Relaxed surfaces of MgMo2O6 (P42/mnm)

Miller indices refer to the conventional cell with roughly a = 4.7 Å, c = 8.8 Å. A slab's termination, or an adsorbate's site, needn't be the most stable one. Unless it was free, the lattice is the bulk crystal's, which may come from another functional.

A (110) slab (8 Mg, 16 Mo and 48 O atoms), relaxed in r2SCAN+rVV10:
72
Lattice="6.629 0 0 0 8.8432 0 0 0 27.4725" pbc="T T F"
O 0 0 7.42
O 0 2.853 7.416
O 0 5.99 7.416
Mo 0 1.526 8.514
O 2.014 4.422 8.498
O 4.615 4.422 8.498
Mo 0 7.317 8.514
O 2.051 1.645 8.619
O 4.578 1.645 8.619
O 2.051 7.198 8.619
O 4.578 7.198 8.619
Mg 0 4.422 8.661
Mg 3.314 0 8.751
Mo 3.314 3.06 9.069
Mo 3.314 5.783 9.069
O 0 0 9.876
O 0 2.852 10.119
O 0 5.991 10.119
O 3.314 0 10.713
O 3.314 2.96 10.821
O 3.314 5.884 10.821
Mg 0 0 11.829
O 1.466 1.563 12.031
O 5.163 1.563 12.031
Mo 0 3.102 11.989
Mo 0 5.741 11.989
O 1.466 7.28 12.031
O 5.163 7.28 12.031
O 1.423 4.422 12.077
O 5.206 4.422 12.077
Mo 3.314 1.271 12.2
Mo 3.314 7.572 12.2
Mg 3.314 4.422 12.372
O 3.314 0 13.649
O 3.314 2.811 13.617
O 3.314 6.032 13.617
O 0 0 13.823
O 0 2.811 13.856
O 0 6.032 13.856
Mg 0 4.422 15.1
Mo 0 1.271 15.273
Mo 0 7.572 15.273
O 1.848 1.563 15.442
O 4.78 1.563 15.442
O 1.891 4.422 15.395
O 4.738 4.422 15.395
O 1.848 7.28 15.442
O 4.78 7.28 15.442
Mo 3.314 3.102 15.483
Mo 3.314 5.741 15.483
Mg 3.314 0 15.644
O 0 2.96 16.652
O 0 5.884 16.652
O 0 0 16.759
O 3.314 2.852 17.353
O 3.314 5.991 17.353
O 3.314 0 17.597
Mo 0 3.06 18.403
Mo 0 5.783 18.403
Mg 0 0 18.721
Mg 3.314 4.422 18.811
O 1.264 1.645 18.853
O 5.365 1.645 18.853
O 1.264 7.198 18.853
O 5.365 7.198 18.853
Mo 3.314 1.526 18.958
O 1.3 4.422 18.975
O 5.329 4.422 18.975
Mo 3.314 7.317 18.958
O 3.314 0 20.052
O 3.314 2.853 20.057
O 3.314 5.99 20.057

A (100) slab (6 Mg, 12 Mo and 36 O atoms), relaxed in r2SCAN+rVV10:
54
Lattice="4.6874 0 0 0 8.8432 0 0 0 28.3838" pbc="T T F"
O 4.674 1.844 7.17
O 4.674 7 7.17
O 1.431 4.422 7.562
Mg 4.481 0 8.28
Mo 0.25 3.108 8.368
Mo 0.25 5.735 8.368
O 3.711 4.422 9.131
O 1.387 0 9.53
O 3.708 1.56 9.463
O 3.708 7.284 9.463
O 1.439 2.887 9.715
O 1.439 5.956 9.715
Mo 2.369 1.275 10.682
Mg 2.541 4.422 10.692
Mo 2.369 7.568 10.682
O 3.343 0 11.745
O 3.444 2.845 11.734
O 3.444 5.998 11.734
O 1.065 1.561 11.977
O 1.092 4.422 11.983
O 1.065 7.283 11.977
Mg 0.049 0 13.032
Mo 0.08 3.127 13.017
Mo 0.08 5.716 13.017
O 3.758 4.422 14.039
O 3.723 1.574 14.076
O 3.723 7.269 14.076
O 1.415 0 14.345
O 1.38 2.848 14.307
O 1.38 5.995 14.307
Mo 2.424 1.294 15.367
Mg 2.392 4.422 15.352
Mo 2.424 7.549 15.367
O 3.436 0 16.401
O 3.409 2.861 16.407
O 3.409 5.982 16.407
O 1.1 1.576 16.649
O 1 4.422 16.639
O 1.1 7.267 16.649
Mg 0.197 0 17.691
Mo 0.025 3.147 17.702
Mo 0.025 5.696 17.702
O 3.783 1.535 18.669
O 3.783 7.309 18.669
O 1.365 2.862 18.921
O 3.731 4.422 18.854
O 1.365 5.981 18.921
O 1.367 0 19.253
Mo 2.593 1.314 20.015
Mo 2.593 7.529 20.015
Mg 2.137 4.422 20.104
O 3.775 0 20.822
O 2.33 2.578 21.214
O 2.33 6.265 21.214
